Relaxed structures from a DFT study of interstitial H in amorphous InGaZnO4 (cooled at 270 K/ps)

They can include metastable forms and reference structures, such as a clean host or a free molecule. Learned potentials proposed many of the starting structures, and made any amorphous part.

A periodic cell (Ga24HIn24O96Zn24, charge +1), relaxed in r2SCAN:
169
Lattice="13.0612 0 0 0 13.0612 0 0 0 13.0612" pbc="T T T"
In 2.163 12.239 0.023
Ga 1.319 2.591 0.245
O 2.222 4.281 0.188
O 9.521 5.849 0.421
In 7.306 7.202 0.43
O 10.665 13.048 0.379
Ga 6.594 3.986 0.535
O 10.701 10.085 0.517
O 12.606 1.858 0.568
O 3.482 10.81 0.644
Ga 11.734 11.569 0.659
O 8.459 8.888 0.832
H 9.023 5.223 1.04
In 11.605 6.082 1.14
O 5.642 8.48 1.126
O 7.752 12.142 1.216
In 6.894 10.25 1.621
O 5.233 4.067 1.741
O 8.046 4.104 1.745
O 11.843 7.965 1.793
In 5.697 0.067 1.948
Ga 11.528 1.013 1.898
O 1.734 2.693 2.128
O 2.165 12.668 2.072
In 3.196 4.413 2.187
O 11.432 4.402 2.236
In 10.008 9.097 2.273
O 12.082 12.269 2.385
O 6.873 6.726 2.526
Zn 8.623 0 2.626
O 4.355 1.486 2.625
O 9.834 1.562 2.585
Zn 9.693 3.561 2.637
O 3.344 8.394 2.606
O 5.348 11.209 2.636
O 1.107 10.136 2.732
In 3.342 10.494 2.713
Ga 2.591 1.232 2.816
O 1.406 5.416 2.771
Ga 5.075 7.623 2.768
Zn 6.651 4.872 2.995
Ga 12.92 8.861 3.007
In 0.129 3.772 3.161
O 8.214 10.023 3.298
O 4.214 6.081 3.428
O 6.966 0.714 3.503
O 12.331 1.802 3.486
In 0.815 12.017 3.548
O 11.432 9.714 3.821
In 2.26 7.032 3.905
O 9.514 7.717 3.862
Zn 7.662 8.02 3.878
Zn 4.941 2.549 4.154
O 5.827 8.586 4.177
O 0.363 7.713 4.305
O 1.731 0.836 4.413
O 3.324 3.644 4.355
O 9.428 12.495 4.359
Zn 11.087 11.535 4.479
O 2.906 11.377 4.625
O 9.7 3.613 4.676
O 6.247 4.034 4.673
In 9.811 1.459 4.787
Ga 13.058 1.472 5.246
Ga 10.421 8.631 5.172
In 8.116 10.895 5.209
O 12.655 12.508 5.2
Ga 6.579 0.615 5.309
O 0.1 3.546 5.285
In 4.61 5.277 5.392
O 4.834 1.146 5.545
Zn 7.962 3.736 5.602
O 2.489 5.882 5.768
O 2.685 8.49 5.751
O 7.996 1.702 5.938
Zn 11.256 3.807 5.943
O 10.002 10.301 5.898
In 3.035 0.192 6.032
Ga 5.676 8.634 6.007
In 2.083 3.779 6.112
Zn 12.979 8.089 6.106
Ga 3.024 10.229 6.087
O 11.342 1.706 6.213
O 11.18 7.416 6.227
O 6.823 12.105 6.229
O 7.494 9.063 6.293
O 5.45 6.881 6.496
O 4.748 10.063 6.73
O 1.539 1.645 6.752
Zn 0.056 11.698 6.888
O 4.147 4.087 7.12
Ga 2.469 7.206 7.072
O 12.449 9.855 7.129
O 1.991 11.499 7.062
O 7.753 4.479 7.357
O 10.739 4.652 7.59
O 0.764 7.405 7.713
Zn 10.64 10.815 7.72
Zn 5.642 11.512 7.695
Zn 5.986 3.896 7.827
Zn 7.976 1.361 7.917
Zn 10.835 6.651 7.902
Ga 8.115 8.723 8.015
O 4.063 12.834 8.016
O 6.236 2.034 8.243
O 1.408 4.103 8.154
O 11.863 12.326 8.223
In 10.985 1.199 8.318
O 9.065 7.221 8.427
O 9.183 13.006 8.361
Ga 9.14 4.324 8.537
O 3.507 6.765 8.515
Zn 5.522 6.772 8.451
Ga 1.263 2.128 8.568
O 9.123 10.104 8.671
Ga 4.685 1.348 8.79
O 12.521 2.53 8.788
Zn 12.534 4.463 8.767
In 0.439 9.205 8.761
O 9.337 2.52 8.966
O 6.495 8.4 8.953
O 2.533 9.446 9.005
In 3.267 4.646 9.089
In 2.469 11.63 9.163
O 3.198 2.438 9.315
O 5.438 5.024 9.418
O 1.4 0.498 9.535
O 6.291 11.419 9.516
O 11.747 6.034 9.575
In 8.347 11.727 9.76
Zn 12.713 12.679 10.045
O 0.57 10.975 10.093
O 8.628 5.068 10.24
Zn 8.913 7.077 10.315
In 2.841 7.742 10.286
O 5.047 0.927 10.566
O 2.163 5.732 10.624
O 11.4 0.861 10.709
O 12.93 8.544 10.67
Ga 6.244 8.836 10.737
Zn 9.444 1.732 10.791
Zn 6.669 4.771 10.815
Zn 2.865 1.158 10.855
Ga 11.945 7.07 11.048
O 3.141 12.016 11.115
O 4.713 7.872 11.205
O 8.056 0.469 11.255
In 5.202 11.931 11.302
O 7.766 8.107 11.505
O 9.04 10.912 11.536
O 0.434 3.25 11.613
O 10.325 7.782 11.555
Ga 0.727 9.884 11.634
Ga 6.45 1.331 11.736
Ga 11.949 2.205 11.895
Zn 9.521 4.682 11.907
Ga 1.149 4.984 11.934
O 10.3 3.012 11.965
O 6.815 3.06 12.012
O 2.182 8.828 12.001
O 5.867 10.149 12.032
Ga 9.45 9.292 12.267
O 12.698 6.019 12.407
O 2.301 1.195 12.648
O 6.673 5.531 12.582
O 0.286 11.231 12.825
Zn 8.959 12.43 12.764
O 5.611 0.229 12.947
In 4.101 9.074 12.864

A periodic cell (Ga24HIn24O96Zn24, charge +1), relaxed in HSE06:
169
Lattice="13.0612 0 0 0 13.0612 0 0 0 13.0612" pbc="T T T"
In 2.154 12.241 0.019
Ga 1.314 2.594 0.246
O 2.208 4.287 0.198
O 9.572 5.829 0.414
In 7.25 7.237 0.429
O 10.662 13.029 0.395
Ga 6.602 3.999 0.544
O 10.694 10.074 0.532
O 12.601 1.858 0.572
O 3.424 10.787 0.653
Ga 11.732 11.556 0.665
O 8.446 8.885 0.846
H 9.056 5.241 1.035
In 11.626 6.074 1.137
O 5.623 8.522 1.132
O 7.751 12.12 1.237
O 5.219 4.092 1.722
In 6.904 10.25 1.698
O 8.042 4.112 1.759
O 11.848 7.945 1.81
In 5.687 0.064 1.938
Ga 11.535 1.006 1.901
O 1.744 2.7 2.125
O 2.15 12.682 2.06
In 3.194 4.42 2.187
O 11.456 4.417 2.253
In 10.011 9.066 2.269
O 12.085 12.264 2.386
O 6.846 6.743 2.513
Zn 8.621 0.014 2.631
O 4.355 1.484 2.616
O 9.851 1.563 2.602
Zn 9.704 3.568 2.643
O 5.32 11.216 2.611
O 3.336 8.399 2.65
O 1.095 10.145 2.747
In 3.324 10.487 2.713
Ga 2.592 1.234 2.808
O 1.42 5.41 2.788
Ga 5.062 7.639 2.781
Zn 6.628 4.881 2.986
Ga 12.918 8.861 3.014
In 0.143 3.769 3.162
O 8.23 10.011 3.327
O 4.213 6.088 3.436
O 6.952 0.706 3.486
O 12.361 1.799 3.472
In 0.82 12.027 3.537
O 11.419 9.705 3.808
In 2.258 7.024 3.917
O 9.517 7.708 3.863
Zn 7.664 8.001 3.877
Zn 4.925 2.545 4.163
O 5.837 8.595 4.178
O 0.379 7.731 4.313
O 1.743 0.829 4.407
O 3.321 3.652 4.36
O 9.431 12.498 4.366
Zn 11.094 11.537 4.455
O 2.909 11.373 4.623
O 9.695 3.601 4.682
O 6.236 4.046 4.671
In 9.803 1.456 4.792
Ga 0.003 1.471 5.231
Ga 10.424 8.629 5.161
In 8.143 10.889 5.228
O 12.67 12.501 5.189
Ga 6.579 0.601 5.289
O 0.108 3.542 5.276
In 4.604 5.28 5.39
O 4.833 1.121 5.529
Zn 7.95 3.73 5.6
O 2.489 5.886 5.771
O 2.684 8.495 5.77
O 7.989 1.69 5.925
Zn 11.255 3.802 5.938
O 10.019 10.295 5.896
In 3.034 0.191 6.028
Ga 5.683 8.642 6.005
In 2.082 3.787 6.107
Zn 12.982 8.083 6.121
Ga 3.032 10.231 6.082
O 11.343 1.699 6.196
O 11.18 7.433 6.232
O 6.833 12.095 6.2
O 7.497 9.064 6.303
O 5.44 6.89 6.482
O 1.552 1.649 6.734
O 4.753 10.067 6.723
Zn 0.064 11.694 6.883
O 4.146 4.104 7.113
Ga 2.477 7.206 7.077
O 2.004 11.495 7.066
O 12.465 9.855 7.162
O 7.753 4.463 7.361
O 10.737 4.654 7.589
O 0.78 7.412 7.722
Zn 10.661 10.789 7.727
Zn 5.644 11.53 7.675
Zn 5.981 3.883 7.839
Zn 7.981 1.369 7.913
Zn 10.815 6.649 7.899
Ga 8.109 8.731 8.026
O 4.055 12.842 8.015
O 1.416 4.098 8.142
O 6.227 2.021 8.234
O 11.864 12.335 8.211
In 10.993 1.199 8.303
Zn 5.513 6.762 8.432
O 9.059 7.238 8.442
O 9.19 13.027 8.4
Ga 1.272 2.125 8.547
Ga 9.14 4.319 8.537
O 3.502 6.76 8.523
O 9.114 10.119 8.661
Ga 4.684 1.344 8.799
O 12.53 2.522 8.762
Zn 12.533 4.46 8.764
In 0.466 9.199 8.773
O 9.355 2.521 8.953
O 6.486 8.395 8.955
O 2.543 9.442 9.04
In 3.266 4.643 9.08
In 2.47 11.628 9.165
O 3.2 2.444 9.307
O 5.432 5.019 9.419
O 1.412 0.5 9.515
O 6.312 11.51 9.488
O 11.749 6.04 9.577
In 8.356 11.728 9.764
Zn 12.725 12.687 10.022
O 0.584 10.977 10.091
O 8.627 5.062 10.238
Zn 8.909 7.071 10.33
In 2.852 7.721 10.299
O 5.043 0.952 10.578
O 2.169 5.718 10.622
O 11.42 0.867 10.709
O 12.917 8.559 10.668
Ga 6.217 8.784 10.737
Zn 2.86 1.158 10.85
Zn 9.467 1.706 10.771
Zn 6.657 4.766 10.825
Ga 11.94 7.082 11.044
O 3.147 12.026 11.108
O 4.704 7.817 11.242
O 8.058 0.478 11.274
In 5.206 11.952 11.259
O 10.32 7.799 11.548
O 7.747 8.104 11.518
O 9.029 10.904 11.538
O 0.419 3.265 11.633
Ga 0.735 9.884 11.628
Ga 6.454 1.332 11.748
Ga 11.945 2.204 11.905
Zn 9.515 4.661 11.907
Ga 1.15 4.99 11.938
O 5.791 10.14 11.938
O 10.295 2.995 11.96
O 6.783 3.063 12.031
O 2.183 8.821 11.989
Ga 9.442 9.293 12.28
O 12.706 6.039 12.405
O 2.273 1.189 12.637
O 6.721 5.536 12.59
In 4.095 9.101 12.842
O 0.284 11.223 12.823
Zn 8.947 12.418 12.775
O 5.628 0.203 12.938

A periodic cell (Ga24HIn24O96Zn24, charge +1), relaxed in r2SCAN:
169
Lattice="13.0612 0 0 0 13.0612 0 0 0 13.0612" pbc="T T T"
In 2.212 12.219 0.026
Ga 1.276 2.587 0.213
O 2.158 4.283 0.169
O 12.558 1.863 0.539
O 9.558 6.033 0.458
In 7.608 7.058 0.546
O 10.753 10.087 0.47
O 10.556 13.008 0.473
Ga 6.558 3.861 0.557
Ga 11.742 11.592 0.645
O 3.605 10.846 0.667
O 8.504 8.938 0.833
In 11.518 6.118 1.117
O 5.752 8.436 1.141
O 7.69 12.168 1.212
O 5.127 4.195 1.644
In 6.918 10.211 1.651
In 5.662 0.019 1.843
O 11.896 7.984 1.809
Ga 11.547 1.049 1.906
O 7.765 3.574 1.961
O 1.706 2.694 2.105
In 3.131 4.453 2.143
O 2.221 12.672 2.07
O 11.412 4.406 2.213
In 10.07 9.106 2.247
O 12.128 12.31 2.355
Zn 9.631 3.652 2.52
Zn 8.842 12.969 2.464
O 4.398 1.493 2.587
O 9.845 1.593 2.56
O 6.933 6.648 2.577
O 3.406 8.411 2.561
O 1.155 10.16 2.731
In 3.385 10.514 2.73
O 5.417 11.238 2.722
Ga 2.612 1.258 2.782
O 1.395 5.452 2.785
Ga 5.136 7.604 2.757
Zn 6.554 4.811 2.984
Ga 12.958 8.89 3.006
H 7.217 1.825 3.135
In 0.103 3.806 3.153
O 8.262 10.036 3.293
O 7.011 0.905 3.412
O 12.324 1.822 3.502
O 4.23 6.104 3.454
In 0.835 12.041 3.535
O 11.466 9.757 3.817
In 2.296 7.065 3.904
O 9.562 7.742 3.853
Zn 7.712 7.985 3.893
Zn 4.828 2.583 4.173
O 5.886 8.571 4.171
O 3.253 3.67 4.337
O 0.414 7.769 4.321
O 9.419 12.528 4.293
O 1.745 0.859 4.382
Zn 11.086 11.567 4.501
O 9.681 3.658 4.633
O 2.92 11.394 4.634
In 9.847 1.507 4.726
O 6.195 4.002 4.702
Ga 10.451 8.674 5.161
In 8.12 10.896 5.193
O 12.667 12.529 5.193
Ga 13.058 1.499 5.257
O 0.072 3.585 5.279
Ga 6.574 0.709 5.353
In 4.6 5.299 5.413
O 4.814 1.135 5.477
Zn 7.972 3.795 5.587
O 2.77 8.488 5.735
O 2.493 5.906 5.775
O 8.015 1.738 5.895
Zn 11.221 3.844 5.927
O 10.013 10.347 5.884
In 2.999 0.189 6.011
Ga 5.684 8.642 6.001
In 2.044 3.821 6.112
Zn 12.973 8.08 6.11
Ga 3.029 10.236 6.089
O 6.789 12.135 6.114
O 11.326 1.728 6.202
O 11.17 7.438 6.222
O 7.488 9.097 6.33
O 5.455 6.895 6.513
O 1.498 1.651 6.73
O 4.76 10.082 6.713
Zn 0.023 11.702 6.888
O 4.124 4.096 7.123
Ga 2.499 7.233 7.079
O 12.422 9.86 7.146
O 1.956 11.477 7.051
O 7.734 4.472 7.357
O 10.708 4.663 7.588
Zn 5.632 11.555 7.63
O 0.789 7.429 7.691
Zn 10.631 10.814 7.733
Zn 5.967 3.902 7.833
Zn 7.965 1.389 7.906
Zn 10.807 6.668 7.895
O 4.016 12.848 7.951
O 6.188 2.005 8.137
O 1.382 4.111 8.149
Ga 8.092 8.714 8.056
O 11.843 12.345 8.229
In 10.954 1.211 8.305
O 9.157 13.008 8.303
O 9.031 7.198 8.429
O 3.504 6.783 8.543
Zn 5.514 6.765 8.47
Ga 1.236 2.137 8.557
Ga 9.117 4.349 8.56
Ga 4.639 1.353 8.742
O 9.116 10.103 8.672
O 12.494 2.536 8.781
Zn 12.503 4.47 8.762
In 0.431 9.202 8.764
O 9.305 2.524 8.945
O 6.485 8.375 9.016
O 2.527 9.457 9.022
In 3.241 4.66 9.098
In 2.415 11.632 9.149
O 3.163 2.444 9.292
O 5.425 5.009 9.437
O 6.289 11.53 9.427
O 1.371 0.502 9.522
O 11.772 6.076 9.532
In 8.335 11.741 9.725
O 0.511 10.978 10.093
Zn 12.675 12.712 10.061
O 8.623 5.034 10.263
Zn 8.943 7.019 10.336
In 2.82 7.754 10.334
O 4.975 0.881 10.5
O 2.136 5.737 10.623
O 11.344 0.894 10.73
O 0.035 8.466 10.681
Zn 2.848 1.148 10.841
Zn 9.381 1.809 10.791
Zn 6.662 4.748 10.831
Ga 6.246 8.659 10.834
Ga 11.956 7.085 11.028
O 3.104 11.99 11.096
O 8.021 0.491 11.218
In 5.165 11.845 11.205
O 4.69 7.742 11.297
O 10.376 7.939 11.379
O 8.973 10.92 11.523
O 0.373 3.268 11.597
O 7.794 8.003 11.572
Ga 0.751 9.9 11.636
Ga 6.37 1.275 11.666
Ga 11.86 2.28 11.89
Ga 1.094 5.002 11.921
O 6.599 3.005 11.984
O 10.198 3.071 11.99
O 2.244 8.91 12.04
O 5.841 10.088 11.966
Zn 9.301 4.725 12.164
Ga 9.462 9.313 12.241
O 12.676 6.048 12.403
O 2.272 1.188 12.634
O 7.044 5.356 12.63
Zn 8.896 12.447 12.709
O 0.309 11.258 12.825
O 5.552 0.141 12.86
In 4.145 9.03 12.943

A periodic cell (Ga24HIn24O96Zn24, charge +1), relaxed in HSE06:
169
Lattice="13.0612 0 0 0 13.0612 0 0 0 13.0612" pbc="T T T"
In 2.191 12.225 0.015
Ga 1.292 2.59 0.223
O 2.151 4.296 0.19
O 9.517 5.975 0.389
O 12.577 1.844 0.537
In 7.589 7.044 0.524
O 10.726 10.09 0.494
O 10.534 12.991 0.503
Ga 6.522 3.912 0.572
O 3.543 10.832 0.664
Ga 11.734 11.585 0.653
O 8.492 8.907 0.848
In 11.471 6.117 1.084
O 5.71 8.481 1.151
O 7.688 12.136 1.236
O 5.103 4.094 1.714
In 6.912 10.197 1.698
In 5.665 0.009 1.842
O 11.862 7.959 1.814
Ga 11.56 1.051 1.909
O 7.773 3.651 1.939
O 1.718 2.699 2.111
O 2.178 12.676 2.051
O 11.416 4.433 2.21
In 3.128 4.454 2.163
In 10.054 9.097 2.254
O 12.128 12.312 2.354
Zn 8.873 12.965 2.448
Zn 9.629 3.658 2.532
O 4.385 1.435 2.614
O 9.861 1.599 2.576
O 6.909 6.663 2.554
O 3.387 8.415 2.63
O 1.125 10.155 2.727
In 3.36 10.504 2.719
O 5.384 11.233 2.688
Ga 2.598 1.243 2.776
O 1.408 5.443 2.811
Ga 5.117 7.621 2.761
Zn 6.535 4.824 2.993
Ga 12.941 8.873 2.997
H 7.208 1.811 3.148
In 0.103 3.821 3.148
O 8.264 10.027 3.309
O 7.005 0.896 3.413
O 12.353 1.837 3.481
O 4.232 6.107 3.458
In 0.83 12.032 3.526
O 11.452 9.743 3.806
In 2.291 7.06 3.921
O 9.557 7.735 3.854
Zn 7.705 7.956 3.881
Zn 4.818 2.578 4.166
O 5.892 8.57 4.173
O 0.413 7.77 4.314
O 9.425 12.527 4.292
O 1.747 0.842 4.382
O 3.256 3.675 4.36
Zn 11.09 11.559 4.494
O 9.672 3.645 4.643
O 2.913 11.386 4.621
In 9.828 1.501 4.731
O 6.19 4.013 4.713
Ga 0.006 1.501 5.232
Ga 10.448 8.666 5.151
In 8.137 10.889 5.199
O 12.676 12.52 5.179
O 0.078 3.584 5.269
Ga 6.572 0.696 5.351
In 4.592 5.299 5.414
O 4.816 1.125 5.479
Zn 7.959 3.788 5.598
O 2.491 5.911 5.78
O 2.731 8.499 5.761
O 8.01 1.724 5.894
Zn 11.22 3.835 5.921
O 10.021 10.338 5.878
In 3.004 0.193 6.008
Ga 5.695 8.644 5.997
In 2.042 3.83 6.111
Zn 12.983 8.079 6.113
Ga 3.036 10.24 6.078
O 6.804 12.123 6.099
O 11.327 1.718 6.177
O 11.175 7.457 6.227
O 7.494 9.098 6.332
O 5.439 6.903 6.506
O 1.512 1.657 6.715
O 4.765 10.082 6.698
Zn 0.044 11.704 6.879
O 4.121 4.118 7.126
Ga 2.497 7.232 7.087
O 1.982 11.486 7.053
O 12.446 9.864 7.163
O 7.739 4.46 7.376
O 10.709 4.658 7.59
Zn 5.636 11.557 7.622
O 0.791 7.432 7.701
Zn 10.657 10.787 7.73
Zn 7.975 1.407 7.915
Zn 5.962 3.899 7.852
Zn 10.802 6.659 7.887
O 4.025 12.855 7.958
O 6.187 2.001 8.13
O 1.391 4.104 8.145
Ga 8.097 8.72 8.055
O 11.848 12.351 8.207
In 10.968 1.208 8.279
O 9.166 13.033 8.348
O 9.039 7.214 8.437
Ga 1.249 2.132 8.538
O 3.494 6.779 8.55
Zn 5.503 6.771 8.463
Ga 9.12 4.344 8.571
O 9.116 10.115 8.658
Ga 4.649 1.353 8.755
O 12.505 2.519 8.767
Zn 12.505 4.461 8.759
In 0.463 9.202 8.764
O 9.334 2.528 8.946
O 6.495 8.377 9.012
O 2.539 9.456 9.04
In 3.242 4.66 9.094
In 2.436 11.63 9.15
O 3.173 2.448 9.289
O 5.42 5.014 9.439
O 6.307 11.57 9.421
O 1.393 0.5 9.501
O 11.762 6.066 9.543
In 8.346 11.736 9.726
Zn 12.699 12.704 10.024
O 0.544 10.978 10.085
O 8.615 5.043 10.279
Zn 8.948 7.038 10.34
In 2.833 7.745 10.338
O 5.007 0.924 10.519
O 2.144 5.733 10.631
O 11.383 0.868 10.732
O 0.003 8.493 10.67
Zn 2.851 1.154 10.837
Zn 9.435 1.749 10.773
Ga 6.246 8.674 10.822
Zn 6.637 4.785 10.87
Ga 11.959 7.093 11.021
O 3.13 12.015 11.088
O 8.033 0.49 11.233
In 5.189 11.895 11.193
O 4.69 7.77 11.283
O 10.377 7.929 11.411
O 8.976 10.907 11.517
O 0.395 3.269 11.612
O 7.793 8.027 11.569
Ga 0.756 9.899 11.627
Ga 6.406 1.312 11.686
Ga 11.908 2.246 11.881
Ga 1.101 5.007 11.934
O 5.813 10.114 11.917
O 6.678 3.034 12.018
O 10.255 3.027 11.96
O 2.239 8.897 12.027
Zn 9.425 4.687 12.075
Ga 9.448 9.306 12.255
O 12.666 6.047 12.398
O 2.268 1.186 12.629
O 6.731 5.468 12.666
Zn 8.876 12.421 12.718
O 0.294 11.254 12.812
O 5.593 0.16 12.865
In 4.154 9.07 12.901

A periodic cell (Ga24HIn24O96Zn24, charge +1), relaxed in r2SCAN:
169
Lattice="13.0612 0 0 0 13.0612 0 0 0 13.0612" pbc="T T T"
In 4.006 8.854 0.003
In 2.162 12.206 0.018
O 2.207 4.258 0.15
Ga 1.26 2.604 0.192
O 10.726 0.017 0.251
O 12.511 2.018 0.545
Ga 6.609 3.829 0.521
O 10.673 10.162 0.545
In 7.624 6.997 0.619
O 3.493 10.744 0.575
Ga 11.775 11.591 0.584
O 9.545 5.841 0.743
O 8.511 8.871 0.921
In 11.578 6.261 1.06
O 5.766 8.25 1.101
O 7.701 12.148 1.126
In 6.846 10.199 1.351
O 5.187 4.2 1.6
Ga 11.49 1.033 1.787
O 7.898 3.585 1.869
O 11.806 8.097 1.863
In 5.714 0.023 1.956
H 8.999 1.983 1.959
O 1.68 2.662 2.093
In 3.181 4.384 2.146
O 2.265 12.643 2.065
O 11.483 4.615 2.272
O 12.168 12.354 2.262
O 9.646 1.392 2.399
O 3.422 8.382 2.421
In 10.008 9.278 2.373
Zn 9.597 4.316 2.481
O 5.377 11.114 2.535
O 4.399 1.516 2.615
O 1.453 5.408 2.748
O 6.996 6.559 2.661
O 1.142 10.163 2.747
In 3.354 10.518 2.676
Ga 2.623 1.246 2.777
Ga 5.164 7.572 2.756
Zn 8.544 12.51 2.802
Zn 6.58 4.697 2.976
In 0.099 3.793 3.103
Ga 12.927 8.92 3.056
O 8.285 10.392 3.23
O 4.251 6.097 3.447
O 6.986 0.488 3.548
O 12.076 1.841 3.464
In 0.812 12.056 3.512
In 2.315 7.029 3.845
O 11.491 9.816 3.942
Zn 7.676 7.867 4.005
O 9.501 7.957 3.993
Zn 4.887 2.514 4.236
O 5.899 8.559 4.17
O 1.684 0.88 4.344
O 3.303 3.636 4.318
O 0.43 7.702 4.257
O 9.64 3.752 4.535
O 9.512 12.6 4.482
In 9.793 1.605 4.594
O 2.934 11.397 4.6
O 6.201 3.983 4.707
Zn 11.095 11.592 4.697
Ga 12.984 1.508 5.197
O 0.08 3.541 5.217
O 12.693 12.58 5.198
Ga 6.591 0.589 5.335
Ga 10.51 8.759 5.318
In 8.075 10.858 5.269
In 4.623 5.282 5.408
O 4.831 1.095 5.56
Zn 7.954 3.764 5.598
O 2.515 5.883 5.739
O 2.809 8.473 5.689
O 8 1.735 5.889
Zn 11.198 3.86 5.887
In 2.989 0.193 6.007
Ga 5.652 8.633 6.008
O 9.981 10.4 6.031
In 2.066 3.79 6.07
Zn 13.042 7.992 6.064
Ga 3.021 10.237 6.056
O 11.265 1.786 6.157
O 11.207 7.394 6.221
O 6.868 12.125 6.339
O 7.463 9.063 6.37
O 5.492 6.878 6.508
O 1.551 1.674 6.712
O 4.75 10.084 6.709
O 12.602 9.795 6.92
Zn 0.018 11.657 6.869
Ga 2.529 7.213 7.043
O 1.98 11.505 7.018
O 4.171 4.075 7.108
O 7.746 4.478 7.363
O 10.714 4.66 7.568
O 0.829 7.369 7.688
Zn 5.604 11.507 7.743
Zn 7.996 1.31 7.845
Zn 5.995 3.845 7.841
Zn 10.284 11.258 7.801
Zn 10.803 6.663 7.9
O 4.029 12.827 7.991
O 1.436 4.133 8.109
Ga 8.067 8.732 8.121
O 11.846 12.396 8.165
In 10.996 1.291 8.28
O 6.254 1.979 8.281
O 9.181 12.937 8.404
Ga 1.292 2.153 8.533
O 3.554 6.779 8.504
Zn 5.566 6.752 8.472
O 9.072 7.259 8.498
Ga 9.136 4.32 8.555
O 12.554 2.581 8.722
Zn 12.571 4.509 8.725
In 0.408 9.204 8.668
O 9.007 10.158 8.745
Ga 4.672 1.316 8.79
O 9.308 2.488 8.916
O 2.508 9.452 8.988
In 3.285 4.653 9.071
O 6.491 8.355 9.108
In 2.439 11.637 9.12
O 3.201 2.446 9.3
O 5.455 5 9.435
O 1.392 0.518 9.498
O 11.782 6.065 9.529
O 6.166 11.383 9.598
In 8.2 11.729 9.87
O 0.519 11.004 10.006
Zn 12.694 12.74 10.015
O 8.661 5.01 10.261
In 2.859 7.762 10.265
Zn 8.944 6.993 10.389
O 4.938 0.813 10.557
O 11.374 0.961 10.642
O 2.185 5.741 10.598
O 12.907 8.579 10.584
Zn 2.845 1.137 10.842
Zn 9.371 1.766 10.771
Zn 6.713 4.681 10.792
Ga 6.266 8.698 10.937
Ga 11.971 7.086 11.008
O 3.049 11.945 11.107
O 8.007 0.459 11.249
O 4.676 7.817 11.322
In 5.075 11.772 11.406
Ga 0.752 9.896 11.534
O 0.377 3.31 11.565
O 10.369 7.758 11.627
O 7.818 7.997 11.636
O 8.98 10.872 11.594
Ga 6.338 1.217 11.707
Ga 11.854 2.323 11.852
Ga 1.154 5.014 11.906
O 6.605 2.962 11.964
O 10.166 3.057 11.973
O 2.15 8.792 11.988
Zn 9.254 4.69 12.243
O 5.931 10.078 12.205
Ga 9.466 9.265 12.319
O 12.765 6.111 12.393
O 2.191 1.167 12.611
O 7.167 5.311 12.593
O 0.306 11.21 12.763
Zn 8.991 12.437 12.777
O 5.488 0.158 12.954
